Relaxed crystal structures

GdCrO4 (I41/amd), relaxed in PBE:
{"group": "I4_1/amd", "origin": 2, "cell": {"a": 7.265, "c": 6.324}, "sites": [["Gd", "4a", 0, 0.75, 0.125], ["Cr", "4b", 0, 0.25, 0.375], ["O", "16h", 0, 0.0688, 0.2039]]}

CrHf2O6 (P42/mnm), relaxed in PBE:
{"group": "P4_2/mnm", "cell": {"a": 4.752, "c": 9.373}, "sites": [["Cr", "2a", 0, 0, 0], ["Hf", "4e", 0, 0, 0.3311], ["O", "4f", 0.2894, 0.2894, 0], ["O", "8j", 0.309, 0.309, 0.344]]}

ScCrHfO5 (Cmc21), relaxed in PBE:
{"group": "Cmc2_1", "cell": {"a": 3.985, "b": 10.199, "c": 10.127}, "sites": [["Cr", "4a", 0, 0.1864, 0.25], ["Hf", "4a", 0, 0.138, 0.5654], ["Sc", "4a", 0, 0.1406, 0.9288], ["O", "4a", 0, 0.7426, 0.2458], ["O", "4a", 0, 0.0506, 0.1158], ["O", "4a", 0, 0.0498, 0.3812], ["O", "4a", 0, 0.3095, 0.0825], ["O", "4a", 0, 0.2998, 0.4202]]}

ScCrHfO5 (Cc), relaxed in PBE:
{"group": "Cc", "cell": {"a": 10.946, "b": 5.116, "c": 7.274, "beta": 112.74}, "sites": [["Cr", "4a", 0, -0.0047, 0], ["Hf", "4a", 0.1358, 0.4923, 0.2381], ["Sc", "4a", 0.8638, 0.4938, 0.2633], ["O", "4a", 0.0025, 0.1878, 0.2506], ["O", "4a", 0.083, 0.6697, 0.4541], ["O", "4a", 0.9266, 0.6636, 0.0521], ["O", "4a", 0.1796, 0.1564, 0.6478], ["O", "4a", 0.82, 0.1479, 0.8526]]}

La3Cr2Ta2O12 (P1), relaxed in PBE:
{"group": "P1", "cell": {"a": 5.575, "b": 7.907, "c": 5.567, "alpha": 90.09, "beta": 89.76, "gamma": 89.54}, "sites": [["La", "1a", 0.02, 0.25, 0.995], ["La", "1a", 0.4618, 0.7517, 0.486], ["La", "1a", 0.5155, 0.2497, 0.4965], ["Cr", "1a", -0.005, -0.0016, 0.4978], ["Cr", "1a", 0.4943, 0.4992, -0.0004], ["Ta", "1a", 0.5014, 0.9859, -0.0017], ["Ta", "1a", -0.0098, 0.5133, 0.4989], ["O", "1a", 0.4837, 0.249, 0.0562], ["O", "1a", -0.0023, 0.7525, 0.5475], ["O", "1a", 0.5053, 0.7464, 0.9379], ["O", "1a", 0.9876, 0.2496, 0.4331], ["O", "1a", 0.2744, 0.0335, 0.7214], ["O", "1a", 0.2334, 0.9795, 0.234], ["O", "1a", 0.7045, 0.5193, 0.2868], ["O", "1a", 0.7629, 0.451, 0.7683], ["O", "1a", 0.7123, 0.9794, 0.2861], ["O", "1a", 0.766, 0.0466, 0.7697], ["O", "1a", 0.2678, 0.4623, 0.726], ["O", "1a", 0.2297, 0.5179, 0.2372]]}

ScCrHfO5 (Cc), relaxed in PBE:
{"group": "Ia", "cell": {"a": 13.044, "b": 5.122, "c": 5.627, "beta": 103.07}, "sites": [["Hf", "4a", 0.25, 0.4965, 0], ["Sc", "4a", 0.0555, 0.4983, 0.266], ["Cr", "4a", 0.9376, 0.4944, 0.7687], ["O", "4a", -0.013, 0.1991, 1.0094], ["O", "4a", 0.0891, 0.6349, 0.9114], ["O", "4a", 0.9036, 0.6708, 0.0719], ["O", "4a", 0.1983, 0.1683, 0.7871], ["O", "4a", 0.798, 0.1644, 0.2049]]}

CeCrTaO6 (Cm), relaxed in PBE:
{"group": "Cm", "cell": {"a": 9.916, "b": 3.878, "c": 7.061, "beta": 118.49}, "sites": [["Ce", "2a", 0, 0, 0], ["Cr", "2a", 0.8013, 0, 0.369], ["Ta", "2a", 0.1539, 0, 0.5761], ["O", "2a", 0.9527, 0, 0.2766], ["O", "2a", -0.0038, 0, 0.6614], ["O", "2a", 0.6318, 0, 0.0883], ["O", "2a", 0.3266, 0, 0.8564], ["O", "2a", 0.2584, 0, 0.378], ["O", "2a", 0.6807, 0, 0.5435]]}

CeCrTaO6 (P-1), relaxed in PBE:
{"group": "P-1", "cell": {"a": 5.336, "b": 7.65, "c": 7.105, "alpha": 89.83, "beta": 116.56, "gamma": 68.95}, "sites": [["Ce", "2i", 0.0152, 0.2533, 0.0243], ["Cr", "2i", 0.6327, 0.342, 0.4019], ["Ta", "2i", 0.6675, 0.8305, 0.3929], ["O", "2i", 0.941, 0.2532, 0.3104], ["O", "2i", 0.9716, 0.7656, 0.3045], ["O", "2i", 0.2953, 0.437, 0.1235], ["O", "2i", 0.3127, 0.9125, 0.1105], ["O", "2i", 0.547, 0.1098, 0.4004], ["O", "2i", 0.6113, 0.5994, 0.4377]]}

ScCrHfO5 (Cc), relaxed in PBE:
{"group": "Cc", "cell": {"a": 10.395, "b": 5.33, "c": 7.391, "beta": 111.46}, "sites": [["Sc", "4a", 0, -0.0057, 0], ["Hf", "4a", 0.14, 0.5043, 0.2252], ["Cr", "4a", 0.8826, 0.4975, 0.2902], ["O", "4a", 1.0004, 0.2087, 0.2518], ["O", "4a", 0.0796, 0.6497, 0.4445], ["O", "4a", 0.9195, 0.6553, 0.0556], ["O", "4a", 0.1977, 0.1534, 0.6656], ["O", "4a", 0.8156, 0.1759, 0.8405]]}

CrHf2O5 (C2/m), relaxed in PBE:
{"group": "C2/m", "cell": {"a": 10.519, "b": 4.026, "c": 10.55, "beta": 92.69}, "sites": [["Cr", "4i", 0.1738, 0, 0.2601], ["Hf", "4i", 0.1406, 0, 0.5718], ["Hf", "4i", 0.1372, 0, 0.9344], ["O", "4i", 0.7901, 0, 0.2451], ["O", "4i", 0.0513, 0, 0.1142], ["O", "4i", 0.043, 0, 0.3885], ["O", "4i", 0.3106, 0, 0.0599], ["O", "4i", 0.2992, 0, 0.4323]]}
